Relaxed surfaces of K2ZnSn (Cmcm)

Miller indices refer to the conventional cell with roughly a = 10.7 Å, b = 8.3 Å, c = 6.5 Å. A slab's termination, or an adsorbate's site, needn't be the most stable one. Unless it was free, the lattice is the bulk crystal's, which may come from another functional.

A (100) slab (12 K, 6 Sn and 6 Zn atoms), relaxed in r2SCAN:
24
Lattice="6.3579 0 0 0 8.2045 0 0 0 30.1271" pbc="T T F"
K 1.589 2.524 7.826
K 4.768 5.681 7.826
Sn 4.768 2.05 9.581
Sn 1.589 6.154 9.581
Zn 0 0 9.685
Zn 3.179 0 9.685
K 1.589 2.929 11.485
K 4.768 5.276 11.485
K 4.768 1.214 13.213
K 1.589 6.99 13.213
Sn 1.589 2.06 15.064
Zn 0 4.102 15.064
Zn 3.179 4.102 15.064
Sn 4.768 6.144 15.064
K 4.768 1.214 16.914
K 1.589 6.99 16.914
K 1.589 2.929 18.642
K 4.768 5.276 18.642
Zn 0 0 20.442
Zn 3.179 0 20.442
Sn 4.768 2.05 20.546
Sn 1.589 6.154 20.546
K 1.589 2.524 22.301
K 4.768 5.681 22.301

A (110) slab (8 K, 4 Sn and 4 Zn atoms), relaxed in r2SCAN:
16
Lattice="6.3579 0 0 0 6.8141 0 0 0 28.3903" pbc="T T F"
K 4.768 0.018 8.158
Sn 4.768 3.288 9.371
K 1.589 4.795 9.793
Zn 3.192 1.925 10.915
Zn 6.345 1.925 10.915
K 4.768 5.525 12.21
Sn 1.589 0.619 12.479
K 1.589 3.975 14.054
K 4.768 1.65 14.337
Sn 4.768 5.006 15.911
K 1.589 0.099 16.18
Zn 0.013 3.699 17.475
Zn 3.166 3.699 17.475
K 4.768 0.83 18.597
Sn 1.589 2.336 19.019
K 1.589 5.606 20.232

A (310) slab (16 K, 8 Sn and 8 Zn atoms), relaxed in r2SCAN:
32
Lattice="6.3579 0 0 0 13.4558 0 0 0 27.1625" pbc="T T F"
K 4.768 4.42 6.795
Sn 4.768 8.086 7.96
K 4.768 11.543 8.213
Zn 0.086 6.351 8.827
Zn 3.093 6.351 8.827
K 1.589 0.91 9.176
Sn 1.589 4.294 9.245
K 1.589 9.359 9.211
Sn 4.768 0.368 10.932
K 4.768 4.023 11
K 4.768 8.618 11.546
Zn 0.026 11.995 11.842
Zn 3.153 11.995 11.842
K 1.589 6.282 12.308
K 1.589 2.048 12.592
Sn 1.589 10.22 12.866
Sn 4.768 6.084 14.296
K 4.768 0.801 14.571
K 4.768 10.022 14.854
Zn 3.205 4.309 15.32
Zn 6.332 4.309 15.32
K 1.589 7.686 15.617
Sn 1.589 2.48 16.231
K 1.589 12.281 16.162
Sn 4.768 12.01 17.917
K 4.768 1.938 17.987
K 4.768 6.945 17.952
Zn 3.265 9.953 18.336
Zn 6.272 9.953 18.336
K 1.589 4.761 18.95
Sn 1.589 8.218 19.202
K 1.589 11.884 20.367
